Relaxed structures from a DFT study of CO2 adsorbed on α-cristobalite SiO2(101) with 2.4 OSiMe3 and 2.4 OH per nm²

They can include metastable forms and reference structures, such as a clean host or a free molecule. Learned potentials proposed many of the starting structures, and made any amorphous part.

A slab (C13H48O66Si36), relaxed in r2SCAN+rVV10 with the first 40 atoms held:
163
Lattice="12.8567 0 0 -2.0524 12.6918 0 0 0 29" pbc="T T F"
H 7.08 2.814 5
H 3.353 5.987 5
H -0.375 9.16 5
H 8.755 12.333 5
H 1.73 0.184 5.474
H 10.859 3.357 5.474
H 7.132 6.53 5.474
H 3.405 9.703 5.474
O 5.86 1.102 6.332
O 2.133 4.275 6.332
O 11.262 7.448 6.332
O 7.535 10.621 6.332
Si 6.589 2.542 6.355
Si 2.862 5.715 6.355
Si -0.866 8.888 6.355
Si 8.264 12.061 6.355
Si 2.254 0.294 6.843
O 9.267 0.518 6.773
Si 11.383 3.467 6.843
O 5.539 3.691 6.773
Si 7.656 6.64 6.843
O 1.812 6.864 6.773
Si 3.929 9.813 6.843
O 10.941 10.037 6.773
O 0 2.816 6.898
O 9.129 5.989 6.898
O 5.402 9.162 6.898
O 1.675 12.335 6.898
Si 5.232 0.017 7.345
O 2.383 1.84 7.29
Si 1.505 3.19 7.345
O 11.512 5.013 7.29
Si 10.634 6.363 7.345
O 7.785 8.186 7.29
Si 6.907 9.536 7.345
O 4.058 11.358 7.29
O 7.806 2.577 7.414
O 4.078 5.75 7.414
O 0.351 8.923 7.414
O 9.48 12.096 7.414
Si 9.104 1.723 7.833
Si 5.377 4.891 7.846
Si 1.649 8.068 7.841
O 10.411 2.671 7.866
O 6.681 5.845 7.866
O 2.956 9.017 7.866
Si 10.777 11.235 7.852
O -0.774 12.189 7.866
O 5.281 0.64 8.834
O 1.532 3.803 8.848
O 10.68 7.002 8.828
O 6.92 10.145 8.851
O 8.883 1.123 9.307
O 5.181 4.284 9.328
O 1.445 7.479 9.326
O 10.575 10.643 9.342
O 9.585 5.08 10.203
O 2.116 11.419 10.232
Si 4.835 0.2 10.319
O 0.486 1.892 10.292
Si 10.237 6.557 10.315
O 5.854 8.242 10.291
Si 1.123 3.375 10.353
Si 6.496 9.723 10.355
O 11.097 0.573 10.651
Si 9.604 1.171 10.746
O 7.373 3.742 10.732
O 3.628 6.933 10.727
Si 5.867 4.318 10.791
Si 2.132 7.528 10.785
O -0.118 10.099 10.765
Si -1.626 10.673 10.821
O 3.726 1.231 10.873
O 9.132 7.581 10.889
O 0.02 4.391 10.96
O 5.402 10.749 10.962
Si 8.872 4.067 11.248
O 6.101 0.25 11.313
Si 12.552 0.886 11.286
O 9.707 2.686 11.313
O 2.405 3.435 11.334
O 11.512 6.591 11.3
Si 5.111 7.219 11.304
O 7.771 9.771 11.342
Si 1.379 10.428 11.281
O 5.942 5.833 11.356
O 2.2 9.04 11.366
O -1.548 12.185 11.399
O 8.722 0.272 11.737
Si 3.636 2.519 11.848
O 4.993 3.396 11.782
O 1.255 6.614 11.773
O 10.347 9.754 11.809
Si -0.096 5.732 11.86
Si 8.997 8.864 11.873
Si 5.312 12.094 11.86
O 8.913 4.68 12.749
O 12.454 1.493 12.787
O 5.104 7.77 12.824
O 1.393 11.072 12.776
H 12.087 2.375 12.899
H 8.414 5.483 12.924
H 0.989 11.937 12.904
H 4.53 8.498 13.08
O 3.396 1.993 13.348
O -0.311 5.356 13.409
O 8.738 8.347 13.366
O 5.137 11.778 13.426
H -0.005 8.423 13.526
H 7.701 2.241 13.589
H 11.143 8.144 13.848
H 6.042 1.818 14.01
H 3.766 4.977 14.135
H 9.966 0.62 14.175
H 6.736 6.118 14.246
H 6.337 9.832 14.218
C -0.716 8.059 14.275
C 7.075 1.789 14.362
H 0.887 3.534 14.434
O 3.125 9.268 14.395
Si 7.625 0.045 14.726
H 5.181 4.067 14.663
H 2.176 6.717 14.741
Si -0.269 6.322 14.771
Si 3.177 2.666 14.858
C 4.129 4.267 14.883
Si 8.046 8.126 14.856
H 7.852 11.728 14.941
C 9.476 0.039 14.958
H 0.865 1.877 15.037
H 8.27 5.615 15.002
C 7.474 6.36 15.017
C 2.336 9.839 15.026
C 1.352 2.849 15.144
H -0.66 8.738 15.129
C 6.582 9.245 15.103
H 7.152 2.425 15.248
H 5.696 8.663 15.363
C 1.447 6.396 15.489
H 10.405 5.477 15.571
O 1.562 10.384 15.695
H 9.736 0.495 15.918
H 4.079 4.76 15.856
H 1.782 5.446 15.901
H 6.783 9.938 15.921
H 3.479 0.473 15.967
C 11.421 5.509 15.967
H 6.958 6.258 15.977
H 9.679 9.562 16.025
C 3.842 1.49 16.133
H 4.93 1.468 16.146
H 11.741 4.477 16.131
H 3.607 12.066 16.068
H 1.153 3.216 16.154
H 10.162 7.871 16.166
C 9.307 8.543 16.159
C 4.688 12.04 16.208
H 1.458 7.131 16.3
H 4.98 11.008 16.401
H 11.398 6.01 16.937
H 3.505 1.798 17.126
H 8.832 8.492 17.143
H 4.911 12.625 17.104

A slab (C13H48O66Si36), relaxed in r2SCAN+rVV10 with the first 40 atoms held:
163
Lattice="12.8567 0 0 -2.0524 12.6918 0 0 0 29" pbc="T T F"
H 7.08 2.814 5
H 3.353 5.987 5
H -0.375 9.16 5
H 8.755 12.333 5
H 1.73 0.184 5.474
H 10.859 3.357 5.474
H 7.132 6.53 5.474
H 3.405 9.703 5.474
O 5.86 1.102 6.332
O 2.133 4.275 6.332
O 11.262 7.448 6.332
O 7.535 10.621 6.332
Si 6.589 2.542 6.355
Si 2.862 5.715 6.355
Si -0.866 8.888 6.355
Si 8.264 12.061 6.355
Si 2.254 0.294 6.843
O 9.267 0.518 6.773
Si 11.383 3.467 6.843
O 5.539 3.691 6.773
Si 7.656 6.64 6.843
O 1.812 6.864 6.773
Si 3.929 9.813 6.843
O 10.941 10.037 6.773
O 0 2.816 6.898
O 9.129 5.989 6.898
O 5.402 9.162 6.898
O 1.675 12.335 6.898
Si 5.232 0.017 7.345
O 2.383 1.84 7.29
Si 1.505 3.19 7.345
O 11.512 5.013 7.29
Si 10.634 6.363 7.345
O 7.785 8.186 7.29
Si 6.907 9.536 7.345
O 4.058 11.358 7.29
O 7.806 2.577 7.414
O 4.078 5.75 7.414
O 0.351 8.923 7.414
O 9.48 12.096 7.414
Si 9.103 1.722 7.836
Si 5.377 4.891 7.848
Si 1.649 8.068 7.838
O 10.411 2.67 7.866
O 6.681 5.846 7.865
O 2.956 9.016 7.866
Si 10.779 11.236 7.85
O -0.775 12.192 7.866
O 5.274 0.638 8.835
O 10.669 7.005 8.827
O 6.941 10.154 8.845
O 1.514 3.8 8.851
O 8.882 1.122 9.312
O 5.19 4.295 9.336
O 1.433 7.469 9.316
O 10.598 10.636 9.339
O 9.634 5.058 10.219
Si 4.853 0.197 10.33
O 0.512 1.884 10.324
Si 10.259 6.547 10.318
O 5.889 8.228 10.257
Si 6.525 9.712 10.343
O 2.143 11.415 10.254
Si 1.136 3.376 10.366
O 11.109 0.58 10.629
O 3.651 6.914 10.647
Si 9.609 1.158 10.748
O 7.391 3.77 10.729
Si 5.878 4.326 10.799
Si 2.158 7.513 10.755
O -0.085 10.106 10.789
Si -1.603 10.652 10.816
O 3.753 1.227 10.902
O 9.14 7.543 10.919
O 0.036 4.378 11.005
O 5.421 10.721 10.956
O 6.146 0.249 11.292
Si 12.555 0.872 11.288
O 9.701 2.666 11.331
O 2.439 3.448 11.313
Si 8.891 4.062 11.259
O 11.556 6.609 11.271
Si 5.113 7.224 11.262
O 2.251 9.022 11.33
O 7.798 9.752 11.332
Si 1.421 10.411 11.304
O 5.933 5.838 11.386
O -1.562 12.161 11.417
O 8.754 0.236 11.745
O 5.018 3.392 11.789
O 1.3 6.6 11.761
O 10.38 9.712 11.791
Si 3.653 2.526 11.858
Si -0.07 5.749 11.865
Si 9.016 8.844 11.882
Si 5.334 12.07 11.851
O 12.441 1.449 12.803
O 8.932 4.669 12.761
O 5.037 7.835 12.764
O 1.485 10.99 12.813
H 12.066 2.325 12.933
H 8.457 5.487 12.934
H 4.658 8.713 12.878
H 0.92 11.721 13.083
O 3.385 2.042 13.364
O -0.308 5.442 13.424
O 8.752 8.355 13.382
O 5.133 11.707 13.401
H -0.017 8.54 13.501
H 7.523 2.124 13.603
H 5.834 1.728 13.923
H 11.141 8.245 13.89
H 3.815 5.026 14.137
H 6.793 6.092 14.243
C 6.84 1.692 14.34
C -0.699 8.168 14.271
H 6.46 9.957 14.305
O 9.905 11.406 14.258
C -1.847 11.74 14.348
H 0.896 3.655 14.378
H 9.764 0.442 14.461
O -0.737 12.065 14.467
H 2.216 6.875 14.605
H 5.204 4.077 14.662
Si -0.211 6.439 14.762
Si 5.316 12.65 14.769
Si 3.159 2.734 14.862
C 4.16 4.307 14.885
Si 8.05 8.129 14.868
H 0.829 2.023 15.048
H 8.32 5.621 15.029
C 7.511 6.353 15.027
C 1.338 2.986 15.117
H 5.641 8.61 15.091
H -0.604 8.839 15.13
C 6.553 9.208 15.091
H 6.872 2.341 15.22
C 9.156 0.053 15.281
C 1.535 6.545 15.393
H 7.531 11.791 15.586
H 10.499 5.604 15.666
H 3.224 11.749 15.707
H 1.907 5.603 15.791
H 4.126 4.804 15.857
H 3.29 0.573 16.049
C 11.53 5.649 16.023
H 6.977 6.245 15.976
H 6.614 9.732 16.046
H 9.25 0.749 16.12
H 1.143 3.399 16.11
H 9.558 9.616 16.136
C 4.253 11.838 16.06
H 4.826 1.436 16.184
C 3.745 1.558 16.174
H 11.857 4.622 16.205
H 1.578 7.288 16.195
H 10.191 7.967 16.153
C 9.282 8.562 16.195
H 4.62 10.832 16.268
H 11.539 6.179 16.977
H 4.243 12.395 16.999
H 3.443 1.936 17.155
H 8.817 8.395 17.172

A slab (C13H48O66Si36), relaxed in r2SCAN+rVV10 with the first 40 atoms held:
163
Lattice="12.8567 0 0 -2.0524 12.6918 0 0 0 29" pbc="T T F"
H 7.08 2.814 5
H 3.353 5.987 5
H -0.375 9.16 5
H 8.755 12.333 5
H 1.73 0.184 5.474
H 10.859 3.357 5.474
H 7.132 6.53 5.474
H 3.405 9.703 5.474
O 5.86 1.102 6.332
O 2.133 4.275 6.332
O 11.262 7.448 6.332
O 7.535 10.621 6.332
Si 6.589 2.542 6.355
Si 2.862 5.715 6.355
Si -0.866 8.888 6.355
Si 8.264 12.061 6.355
Si 2.254 0.294 6.843
O 9.267 0.518 6.773
Si 11.383 3.467 6.843
O 5.539 3.691 6.773
Si 7.656 6.64 6.843
O 1.812 6.864 6.773
Si 3.929 9.813 6.843
O 10.941 10.037 6.773
O 0 2.816 6.898
O 9.129 5.989 6.898
O 5.402 9.162 6.898
O 1.675 12.335 6.898
Si 5.232 0.017 7.345
O 2.383 1.84 7.29
Si 1.505 3.19 7.345
O 11.512 5.013 7.29
Si 10.634 6.363 7.345
O 7.785 8.186 7.29
Si 6.907 9.536 7.345
O 4.058 11.358 7.29
O 7.806 2.577 7.414
O 4.078 5.75 7.414
O 0.351 8.923 7.414
O 9.48 12.096 7.414
Si 9.104 1.723 7.833
Si 5.377 4.891 7.846
Si 1.649 8.068 7.841
O 10.411 2.671 7.866
O 6.681 5.845 7.866
O 2.956 9.017 7.866
Si 10.777 11.235 7.852
O -0.774 12.189 7.866
O 5.281 0.64 8.834
O 1.533 3.803 8.848
O 10.68 7.002 8.828
O 6.92 10.145 8.851
O 8.883 1.123 9.307
O 5.181 4.284 9.328
O 1.443 7.479 9.326
O 10.575 10.643 9.342
O 9.585 5.08 10.203
O 2.115 11.42 10.233
Si 4.834 0.2 10.319
O 0.486 1.892 10.291
Si 10.237 6.557 10.315
O 5.853 8.243 10.291
Si 1.123 3.376 10.352
Si 6.495 9.724 10.355
O 11.097 0.573 10.649
Si 9.604 1.171 10.745
O 7.373 3.743 10.734
O 3.627 6.932 10.724
Si 5.867 4.319 10.791
Si 2.131 7.528 10.784
O -0.118 10.098 10.766
Si -1.627 10.673 10.822
O 3.725 1.232 10.874
O 9.132 7.582 10.888
O 0.02 4.392 10.957
O 5.401 10.75 10.962
Si 8.873 4.068 11.248
O 6.101 0.251 11.313
Si 12.552 0.886 11.285
O 9.707 2.686 11.312
O 2.404 3.436 11.334
O 11.512 6.591 11.3
Si 5.109 7.22 11.302
O 7.77 9.771 11.342
Si 1.378 10.428 11.282
O 5.94 5.834 11.356
O 2.201 9.04 11.366
O -1.547 12.186 11.398
O 8.722 0.272 11.737
Si 3.635 2.519 11.848
O 4.992 3.397 11.781
O 1.254 6.615 11.774
O 10.346 9.755 11.809
Si -0.097 5.732 11.859
Si 8.996 8.864 11.873
Si 5.312 12.095 11.86
O 8.917 4.679 12.749
O 12.452 1.493 12.786
O 5.099 7.771 12.823
O 1.394 11.07 12.777
H 12.084 2.374 12.899
H 8.415 5.48 12.927
H 0.99 11.936 12.906
H 4.523 8.499 13.077
O 3.397 1.995 13.349
O -0.311 5.353 13.407
O 8.735 8.347 13.364
O 5.137 11.78 13.426
H -0.011 8.417 13.531
H 7.706 2.244 13.588
H 11.135 8.138 13.845
H 6.044 1.824 14.001
H 3.751 4.985 14.116
H 9.966 0.607 14.171
H 6.731 6.118 14.232
H 6.335 9.835 14.214
C -0.726 8.053 14.276
C 7.075 1.793 14.358
H 0.881 3.532 14.432
O 3.117 9.264 14.402
H 5.171 4.086 14.647
Si 7.622 0.048 14.726
Si -0.28 6.316 14.772
H 2.164 6.716 14.76
Si 3.175 2.675 14.856
C 4.119 4.282 14.868
Si 8.038 8.124 14.852
C 9.471 0.042 14.965
H 0.867 1.875 15.036
H 8.258 5.612 15
C 7.463 6.359 15.009
C 2.329 9.839 15.03
H 7.845 11.73 14.97
C 1.349 2.85 15.143
H -0.673 8.731 15.131
C 6.575 9.245 15.098
H 7.149 2.43 15.245
H 5.687 8.663 15.35
C 1.431 6.393 15.502
H 10.39 5.463 15.552
O 1.556 10.389 15.697
H 4.068 4.782 15.838
H 9.728 0.517 15.916
H 1.765 5.444 15.917
H 6.773 9.934 15.919
H 3.484 0.494 15.984
C 11.403 5.496 15.957
H 6.939 6.257 15.964
H 9.672 9.554 16.027
C 3.849 1.512 16.137
H 4.937 1.489 16.144
H 11.724 4.464 16.121
H 3.6 12.073 16.064
H 1.149 3.215 16.153
H 10.15 7.861 16.166
C 9.297 8.536 16.159
C 4.68 12.045 16.206
H 1.433 7.128 16.314
H 4.97 11.012 16.398
H 11.37 5.995 16.928
H 3.518 1.831 17.13
H 8.82 8.484 17.142
H 4.902 12.629 17.103

A slab (C13H48O66Si36), relaxed in r2SCAN+rVV10 with the first 40 atoms held:
163
Lattice="12.8567 0 0 -2.0524 12.6918 0 0 0 29" pbc="T T F"
H 7.08 2.814 5
H 3.353 5.987 5
H -0.375 9.16 5
H 8.755 12.333 5
H 1.73 0.184 5.474
H 10.859 3.357 5.474
H 7.132 6.53 5.474
H 3.405 9.703 5.474
O 5.86 1.102 6.332
O 2.133 4.275 6.332
O 11.262 7.448 6.332
O 7.535 10.621 6.332
Si 6.589 2.542 6.355
Si 2.862 5.715 6.355
Si -0.866 8.888 6.355
Si 8.264 12.061 6.355
Si 2.254 0.294 6.843
O 9.267 0.518 6.773
Si 11.383 3.467 6.843
O 5.539 3.691 6.773
Si 7.656 6.64 6.843
O 1.812 6.864 6.773
Si 3.929 9.813 6.843
O 10.941 10.037 6.773
O 0 2.816 6.898
O 9.129 5.989 6.898
O 5.402 9.162 6.898
O 1.675 12.335 6.898
Si 5.232 0.017 7.345
O 2.383 1.84 7.29
Si 1.505 3.19 7.345
O 11.512 5.013 7.29
Si 10.634 6.363 7.345
O 7.785 8.186 7.29
Si 6.907 9.536 7.345
O 4.058 11.358 7.29
O 7.806 2.577 7.414
O 4.078 5.75 7.414
O 0.351 8.923 7.414
O 9.48 12.096 7.414
Si 9.105 1.721 7.838
Si 5.376 4.892 7.845
Si 1.649 8.069 7.837
O 10.409 2.674 7.866
O 6.682 5.844 7.866
O 2.957 9.017 7.865
Si 10.778 11.234 7.85
O -0.775 12.19 7.865
O 5.279 0.642 8.834
O 1.508 3.808 8.85
O 10.664 6.99 8.834
O 6.945 10.156 8.841
O 8.907 1.119 9.318
O 5.174 4.296 9.331
O 1.437 7.486 9.322
O 10.587 10.617 9.33
O 2.112 11.413 10.214
Si 4.834 0.189 10.317
O 0.465 1.915 10.309
O 9.621 5.082 10.287
Si 10.259 6.568 10.337
O 5.914 8.219 10.26
Si 6.523 9.713 10.334
Si 1.115 3.391 10.366
O 3.657 6.944 10.647
O 11.104 0.574 10.715
O 7.376 3.764 10.707
Si 9.604 1.156 10.771
Si 5.864 4.32 10.792
Si 2.162 7.535 10.761
O -0.096 10.061 10.761
Si -1.595 10.662 10.801
O 3.731 1.216 10.893
O 9.155 7.592 10.919
O 5.397 10.716 10.918
O 0.035 4.408 11.015
O 6.106 0.222 11.307
Si 12.584 0.872 11.305
O 2.423 3.441 11.312
Si 8.859 4.058 11.283
O 11.559 6.636 11.285
Si 5.123 7.226 11.265
O 7.786 9.787 11.332
Si 1.396 10.419 11.279
O -1.485 12.185 11.329
O 9.672 2.666 11.355
O 5.923 5.827 11.389
O 2.243 9.041 11.354
O 8.716 0.235 11.745
Si 3.638 2.518 11.846
O 5.007 3.378 11.777
O 1.312 6.613 11.761
O 10.361 9.783 11.81
Si 5.31 12.047 11.836
Si -0.065 5.775 11.878
Si 9.015 8.891 11.88
O 12.571 1.395 12.832
O 8.824 4.633 12.803
O 5.052 7.833 12.769
O 1.42 11.064 12.768
H 4.677 8.711 12.89
H 1.025 11.933 12.892
H 8.341 5.451 12.96
H 12.038 2.153 13.09
H 0.038 8.599 13.346
O 3.386 2.022 13.354
O -0.29 5.509 13.45
O 8.735 8.406 13.377
O 5.125 11.638 13.38
H 7.556 2.063 13.622
H 5.873 1.638 13.916
H 11.234 8.318 13.858
H 3.949 4.99 14.147
C -0.584 8.268 14.181
C 6.874 1.612 14.349
H 9.803 0.306 14.417
O 10.821 3.01 14.398
H 0.953 3.708 14.374
H 2.362 6.911 14.372
H 6.346 9.867 14.401
H 7.056 6.061 14.63
H 5.298 3.981 14.668
Si -0.065 6.569 14.723
Si 5.341 12.562 14.755
Si 3.195 2.723 14.855
C 4.263 4.252 14.889
Si 8.162 8.243 14.92
H -0.445 8.996 14.984
H 0.843 2.102 15.091
C 1.388 3.048 15.125
H 8.76 5.815 15.058
H 5.711 8.387 15.112
H 6.883 2.247 15.237
C 9.992 3.214 15.183
C 7.884 6.434 15.242
C 1.725 6.654 15.221
C 6.531 9.105 15.157
C 7.146 12.592 15.232
H 7.543 11.609 15.483
H 2.089 5.722 15.65
H 3.243 11.716 15.716
H 9.68 9.988 15.803
H 4.245 4.739 15.867
H 10.71 5.905 15.92
H 3.253 0.535 16.003
O 9.182 3.412 15.988
H 1.848 7.439 15.974
H 9.335 0.542 16.108
C 3.738 1.504 16.149
H 1.226 3.496 16.109
C 11.779 5.908 16.14
H 10.339 8.386 16.127
C 9.418 8.966 16.09
H 6.509 9.588 16.136
C 4.278 11.772 16.058
H 4.814 1.346 16.159
H 7.594 6.28 16.285
H 4.614 10.755 16.262
H -0.774 4.885 16.376
H -0.93 6.511 17.039
H 4.295 12.33 16.997
H 3.445 1.869 17.137
H 9.003 9 17.101

A slab (C13H48O66Si36), relaxed in r2SCAN+rVV10 with the first 40 atoms held:
163
Lattice="12.8567 0 0 -2.0524 12.6918 0 0 0 29" pbc="T T F"
H 7.08 2.814 5
H 3.353 5.987 5
H -0.375 9.16 5
H 8.755 12.333 5
H 1.73 0.184 5.474
H 10.859 3.357 5.474
H 7.132 6.53 5.474
H 3.405 9.703 5.474
O 5.86 1.102 6.332
O 2.133 4.275 6.332
O 11.262 7.448 6.332
O 7.535 10.621 6.332
Si 6.589 2.542 6.355
Si 2.862 5.715 6.355
Si -0.866 8.888 6.355
Si 8.264 12.061 6.355
Si 2.254 0.294 6.843
O 9.267 0.518 6.773
Si 11.383 3.467 6.843
O 5.539 3.691 6.773
Si 7.656 6.64 6.843
O 1.812 6.864 6.773
Si 3.929 9.813 6.843
O 10.941 10.037 6.773
O 0 2.816 6.898
O 9.129 5.989 6.898
O 5.402 9.162 6.898
O 1.675 12.335 6.898
Si 5.232 0.017 7.345
O 2.383 1.84 7.29
Si 1.505 3.19 7.345
O 11.512 5.013 7.29
Si 10.634 6.363 7.345
O 7.785 8.186 7.29
Si 6.907 9.536 7.345
O 4.058 11.358 7.29
O 7.806 2.577 7.414
O 4.078 5.75 7.414
O 0.351 8.923 7.414
O 9.48 12.096 7.414
Si 9.106 1.725 7.831
Si 5.375 4.891 7.846
Si 1.647 8.066 7.844
O 10.411 2.675 7.865
O 6.68 5.845 7.866
O 2.956 9.014 7.867
Si 10.777 11.236 7.856
O -0.773 12.187 7.865
O 5.314 0.612 8.844
O 1.556 3.811 8.837
O 10.676 6.997 8.834
O 6.893 10.155 8.846
O 8.894 1.14 9.31
O 5.166 4.283 9.325
O 1.417 7.478 9.325
O 10.571 10.665 9.357
O 0.369 1.951 10.242
O 9.434 5.174 10.22
Si 4.768 0.24 10.314
Si 1.053 3.414 10.316
Si 10.168 6.613 10.316
O 5.767 8.322 10.341
Si 6.417 9.8 10.35
O 2.001 11.483 10.254
O 3.68 1.357 10.729
O 11.024 0.606 10.789
Si 9.546 1.245 10.777
O 7.293 3.748 10.819
Si 5.8 4.364 10.809
O -0.05 4.483 10.815
O 3.554 6.92 10.755
Si 2.071 7.554 10.801
O 9.101 7.71 10.837
O -0.176 10.121 10.86
Si -1.663 10.739 10.852
O 5.344 10.869 10.912
Si 12.515 0.959 11.31
O 9.672 2.774 11.3
Si 8.794 4.13 11.28
O 5.904 5.896 11.317
Si 5.028 7.263 11.32
O 2.157 9.074 11.34
O 7.688 9.865 11.345
Si 1.337 10.462 11.329
O 5.952 0.269 11.414
O 2.274 3.457 11.371
O 11.398 6.603 11.361
O -1.573 12.263 11.391
O 8.58 0.416 11.748
Si 3.552 2.56 11.801
O 4.87 3.499 11.804
Si -0.17 5.74 11.825
O 1.145 6.678 11.789
Si 8.929 8.965 11.841
O 10.264 9.87 11.854
Si 5.226 12.159 11.885
O 12.524 1.612 12.795
O 8.865 4.743 12.784
O 4.84 7.82 12.816
O 1.406 11.079 12.829
H 12.232 2.522 12.907
H 8.426 5.584 12.939
H 1.167 12.003 12.959
O 3.347 1.901 13.248
O -0.344 5.19 13.329
H 5.522 8.305 13.308
O 8.599 8.398 13.314
O 5.174 11.805 13.46
H 10.351 0.408 13.796
H 6.701 1.92 13.836
H -0.399 8.278 13.827
H 8.402 2.348 13.951
H 10.829 7.668 14.084
H 8.026 11.389 14.103
C 7.602 1.793 14.444
H 3.946 4.664 14.49
C -1.026 7.702 14.514
C 7.827 12.395 14.481
H 2.046 6.614 14.551
Si 5.989 12.674 14.645
O 6.463 8.886 14.712
H 1.072 3.256 14.756
H 5.373 3.682 14.814
Si -0.319 6.003 14.788
H 7.207 6.013 14.808
H 4.12 9.901 14.79
Si 3.335 2.288 14.863
Si 8.069 8.32 14.859
C 4.332 3.844 15.102
H 3.785 8.203 15.074
H 1.009 1.569 15.244
H 8.941 6.039 15.167
H 5.071 0.606 15.268
H 7.417 2.271 15.41
C 1.561 2.501 15.375
C 1.44 6.201 15.362
C 7.993 6.545 15.355
H 9.755 10.038 15.403
H 8.326 12.489 15.449
H 10.592 4.655 15.477
H -1.073 8.26 15.453
C 4.224 9.098 15.519
H 1.428 12.634 15.634
C 4.106 0.834 15.724
H 1.895 5.265 15.683
C 5.659 8.815 15.812
C 11.522 4.971 15.956
C 9.06 9.418 15.969
H 4.318 4.173 16.144
H 12.063 4.068 16.246
H 1.487 6.901 16.202
C 5.45 12.079 16.328
H 1.479 2.808 16.421
H 7.764 6.459 16.418
H 3.707 9.33 16.446
H 4.372 11.944 16.421
H 8.407 10.066 16.554
H 5.938 11.152 16.628
H 9.635 8.813 16.673
H 4.271 1.023 16.787
H 11.269 5.516 16.868
O 6.117 8.524 16.891
H 7.799 0.147 17.058

A slab (C13H48O66Si36), relaxed in r2SCAN+rVV10 with the first 40 atoms held:
163
Lattice="12.8567 0 0 -2.0524 12.6918 0 0 0 29" pbc="T T F"
H 7.08 2.814 5
H 3.353 5.987 5
H -0.375 9.16 5
H 8.755 12.333 5
H 1.73 0.184 5.474
H 10.859 3.357 5.474
H 7.132 6.53 5.474
H 3.405 9.703 5.474
O 5.86 1.102 6.332
O 2.133 4.275 6.332
O 11.262 7.448 6.332
O 7.535 10.621 6.332
Si 6.589 2.542 6.355
Si 2.862 5.715 6.355
Si -0.866 8.888 6.355
Si 8.264 12.061 6.355
Si 2.254 0.294 6.843
O 9.267 0.518 6.773
Si 11.383 3.467 6.843
O 5.539 3.691 6.773
Si 7.656 6.64 6.843
O 1.812 6.864 6.773
Si 3.929 9.813 6.843
O 10.941 10.037 6.773
O 0 2.816 6.898
O 9.129 5.989 6.898
O 5.402 9.162 6.898
O 1.675 12.335 6.898
Si 5.232 0.017 7.345
O 2.383 1.84 7.29
Si 1.505 3.19 7.345
O 11.512 5.013 7.29
Si 10.634 6.363 7.345
O 7.785 8.186 7.29
Si 6.907 9.536 7.345
O 4.058 11.358 7.29
O 7.806 2.577 7.414
O 4.078 5.75 7.414
O 0.351 8.923 7.414
O 9.48 12.096 7.414
Si 9.105 1.724 7.832
Si 5.375 4.891 7.844
Si 1.649 8.066 7.843
O 10.411 2.674 7.866
O 6.68 5.845 7.867
O 2.956 9.016 7.866
Si 10.778 11.235 7.856
O -0.774 12.189 7.865
O 5.302 0.62 8.842
O 1.534 3.808 8.845
O 10.678 7.008 8.827
O 6.903 10.153 8.847
O 8.891 1.131 9.309
O 5.168 4.275 9.32
O 1.435 7.471 9.323
O 10.582 10.651 9.352
O 9.54 5.112 10.195
Si 4.821 0.205 10.325
O 0.462 1.903 10.273
Si 1.105 3.384 10.344
Si 10.219 6.576 10.311
O 5.842 8.274 10.328
O 2.086 11.433 10.253
Si 6.468 9.761 10.353
O 11.079 0.591 10.703
O 7.35 3.736 10.731
O 3.61 6.906 10.71
Si 9.589 1.201 10.757
O 3.716 1.272 10.82
Si 5.849 4.328 10.783
Si 2.121 7.524 10.784
O -0.128 10.106 10.811
Si -1.628 10.695 10.838
O -0.006 4.401 10.934
O 9.126 7.621 10.878
O 5.386 10.797 10.956
Si 8.843 4.09 11.241
Si 12.549 0.912 11.298
O 9.698 2.722 11.31
O 2.372 3.444 11.343
O 5.942 5.851 11.32
O 11.482 6.592 11.311
Si 5.079 7.226 11.3
O 7.755 9.82 11.327
Si 1.379 10.428 11.314
O 6.051 0.254 11.37
O 2.189 9.034 11.352
O -1.556 12.209 11.407
O 8.679 0.325 11.741
Si 3.619 2.532 11.828
O 4.965 3.43 11.787
O 1.23 6.614 11.77
Si 8.975 8.908 11.847
O 10.325 9.79 11.831
Si -0.118 5.73 11.852
Si 5.29 12.12 11.887
O 8.87 4.721 12.738
O 12.494 1.543 12.792
O 4.886 7.781 12.796
O 1.423 11.047 12.814
H 12.145 2.433 12.901
H 8.373 5.533 12.875
H 1.124 11.953 12.944
O 3.397 1.964 13.312
H 5.538 8.32 13.268
O 8.64 8.38 13.333
O -0.335 5.331 13.398
H -0.131 8.445 13.539
O 5.185 11.801 13.464
H 8.191 2.275 13.706
H 10.286 0.307 13.926
H 11.058 8.053 13.945
H 6.492 1.907 13.985
H 3.947 4.859 14.283
C -0.774 8.019 14.315
C 7.497 1.806 14.405
H 6.895 6.045 14.525
H 2.191 6.677 14.464
H 1.013 3.494 14.559
H 7.943 11.376 14.553
Si 7.93 0.011 14.697
O 6.483 8.937 14.696
H 4.141 9.952 14.656
C 7.721 12.436 14.706
H 5.332 3.876 14.76
Si -0.218 6.299 14.756
Si 8.02 8.207 14.835
Si 3.276 2.532 14.871
H 3.771 8.262 14.947
C 4.286 4.095 14.988
H 8.575 5.795 15.027
H 0.937 1.837 15.148
C 1.474 2.783 15.248
C 7.694 6.42 15.173
H -0.706 8.681 15.182
H 7.531 2.383 15.333
C 1.555 6.398 15.308
C 4.206 9.157 15.397
H 10.204 0.034 15.669
H 10.544 5.39 15.706
H 1.928 5.461 15.718
H 9.512 9.986 15.669
H 3.501 0.249 15.796
H 5.048 1.101 15.812
C 5.619 8.846 15.753
C 3.977 1.217 15.978
H 4.245 4.529 15.99
C 11.572 5.502 16.053
H 1.663 7.167 16.077
C 9.096 9.059 16.066
H 7.358 6.297 16.204
H 1.331 3.15 16.267
H 11.947 4.504 16.294
H 9.931 8.406 16.331
H 3.655 9.404 16.3
H 4.119 11.949 16.313
C 5.194 12.13 16.334
H 5.685 11.226 16.698
O 6.009 8.51 16.845
H 3.829 1.468 17.031
H 11.56 6.085 16.977
H 8.534 9.277 16.974
H 7.433 0.219 17.077
